Relaxed surfaces of Y3Rh2Cu (P-3m1)

Miller indices refer to the conventional cell with roughly a = 4.9 Å, c = 12.0 Å. A slab's termination, or an adsorbate's site, needn't be the most stable one. Unless it was free, the lattice is the bulk crystal's, which may come from another functional.

A (0001) slab (4 Cu, 8 Rh and 12 Y atoms), relaxed in RPBE with the first 17 atoms held:
24
Lattice="4.9208 0 0 0 8.5231 0 0 0 27.3853" pbc="T T F"
Cu 2.46 7.13 6.71
Y 2.46 1.469 7.443
Y 0 5.635 7.407
Rh 0 0.013 8.485
Rh 2.46 4.253 8.545
Y 0 2.841 9.447
Y 2.46 7.103 9.447
Cu 2.46 1.421 10.47
Cu 0 5.682 10.47
Y 0 0 11.494
Y 2.46 4.262 11.494
Rh 0 2.841 12.453
Rh 2.46 7.103 12.453
Y 2.46 1.421 13.497
Y 0 5.682 13.497
Rh 0 0 14.477
Rh 2.46 4.262 14.477
Y 0 2.832 15.403
Y 2.46 7.111 15.418
Rh 2.46 1.405 16.432
Rh 0 5.69 16.367
Y 2.46 4.303 17.408
Y 0 8.479 17.391
Cu 0 2.829 18.132

A (0001) slab with O added as an adsorbate (8 Cu, 1 O, 16 Rh and 24 Y atoms), relaxed in RPBE with the first 34 atoms held:
49
Lattice="4.9208 8.5231 0 -4.9208 8.5231 0 0 0 27.3853" pbc="T T F"
Cu 0 2.835 6.695
Cu 0 11.359 6.695
Y -2.46 4.301 7.448
Y 2.46 4.301 7.448
Y 0 8.485 7.473
Y 0 17.008 7.473
Rh -2.46 9.925 8.447
Rh 2.46 9.925 8.447
Rh 0 5.695 8.504
Rh 0 14.218 8.504
Y 0 2.841 9.427
Y -2.46 7.103 9.427
Y 2.46 7.103 9.427
Y 0 11.364 9.427
Rh 0 0 10.408
Rh -2.46 4.262 10.408
Rh 2.46 4.262 10.408
Rh 0 8.523 10.408
Y 0 5.682 11.389
Y -2.46 9.944 11.389
Y 2.46 9.944 11.389
Y 0 14.205 11.389
Rh 0 2.841 12.433
Rh -2.46 7.103 12.433
Rh 2.46 7.103 12.433
Rh 0 11.364 12.433
Y 0 0 13.391
Y -2.46 4.262 13.391
Y 2.46 4.262 13.391
Y 0 8.523 13.391
Cu 0 5.682 14.416
Cu -2.46 9.944 14.416
Cu 2.46 9.944 14.416
Cu 0 14.205 14.416
Y 0 2.848 15.162
Y 2.37 7.121 15.546
Y -0.007 11.314 15.542
Y -2.365 7.131 15.572
Rh -2.448 12.787 16.23
Rh 2.426 12.794 16.221
Rh 0 16.978 16.176
Rh 0.034 8.638 16.297
Y -0.016 14.291 17.427
Y 3.069 10.194 17.627
Y -0.019 4.855 17.747
Y -3.108 10.205 17.653
Cu 1.337 7.59 18.265
Cu -1.26 7.65 18.278
O -0.019 2.716 18.359

A (0001) slab with O added as an adsorbate (8 Cu, 1 O, 16 Rh and 24 Y atoms), relaxed in RPBE with the first 34 atoms held:
49
Lattice="4.9208 8.5231 0 -4.9208 8.5231 0 0 0 27.3853" pbc="T T F"
Cu -2.46 7.13 6.71
Cu 2.46 7.13 6.71
Y 0 5.635 7.407
Y -2.46 9.992 7.443
Y 2.46 9.992 7.443
Y 0 14.158 7.407
Rh 0 0.013 8.485
Rh 0 8.536 8.485
Rh -2.46 12.777 8.545
Rh 2.46 12.777 8.545
Y 0 2.841 9.447
Y -2.46 7.103 9.447
Y 2.46 7.103 9.447
Y 0 11.364 9.447
Cu 0 5.682 10.47
Cu -2.46 9.944 10.47
Cu 2.46 9.944 10.47
Cu 0 14.205 10.47
Y 0 0 11.494
Y -2.46 4.262 11.494
Y 2.46 4.262 11.494
Y 0 8.523 11.494
Rh 0 2.841 12.453
Rh -2.46 7.103 12.453
Rh 2.46 7.103 12.453
Rh 0 11.364 12.453
Y 0 5.682 13.497
Y -2.46 9.944 13.497
Y 2.46 9.944 13.497
Y 0 14.205 13.497
Rh 0 0 14.477
Rh -2.46 4.262 14.477
Rh 2.46 4.262 14.477
Rh 0 8.523 14.477
Y 2.46 7.094 15.211
Y 0.111 2.806 15.572
Y -2.46 7.154 15.578
Y -0.111 11.329 15.572
Rh 2.46 10.015 16.236
Rh -0.03 5.662 16.284
Rh 0.03 14.185 16.284
Rh -2.46 9.807 16.411
Y 2.46 12.71 17.363
Y 0.612 8.25 17.643
Y 4.309 8.25 17.643
Y 2.46 5.048 17.74
Cu 1.14 2.307 18.321
O 2.46 7.195 18.33
Cu -1.14 10.831 18.321

A (0001) slab (8 Cu, 16 Rh and 24 Y atoms), relaxed in RPBE with the first 34 atoms held:
48
Lattice="4.9208 8.5231 0 -4.9208 8.5231 0 0 0 27.3853" pbc="T T F"
Cu 0 2.835 6.695
Cu 0 11.359 6.695
Y -2.46 4.301 7.448
Y 2.46 4.301 7.448
Y 0 8.485 7.473
Y 0 17.008 7.473
Rh -2.46 9.925 8.447
Rh 2.46 9.925 8.447
Rh 0 5.695 8.504
Rh 0 14.218 8.504
Y 0 2.841 9.427
Y -2.46 7.103 9.427
Y 2.46 7.103 9.427
Y 0 11.364 9.427
Rh 0 0 10.408
Rh -2.46 4.262 10.408
Rh 2.46 4.262 10.408
Rh 0 8.523 10.408
Y 0 5.682 11.389
Y -2.46 9.944 11.389
Y 2.46 9.944 11.389
Y 0 14.205 11.389
Rh 0 2.841 12.433
Rh -2.46 7.103 12.433
Rh 2.46 7.103 12.433
Rh 0 11.364 12.433
Y 0 0 13.391
Y -2.46 4.262 13.391
Y 2.46 4.262 13.391
Y 0 8.523 13.391
Cu 0 5.682 14.416
Cu -2.46 9.944 14.416
Cu 2.46 9.944 14.416
Cu 0 14.205 14.416
Y 0.01 2.837 15.402
Y -2.47 7.11 15.404
Y 2.449 7.109 15.427
Y -0.009 11.371 15.407
Rh -2.457 4.259 16.293
Rh 2.453 4.285 16.35
Rh 4.903 8.525 16.349
Rh -0.125 8.595 16.281
Y -2.469 9.953 17.437
Y 0.026 14.196 17.423
Y -0.041 5.62 17.468
Y 2.498 10.003 17.471
Cu 2.464 7.084 18.246
Cu 0.327 8.33 18.723
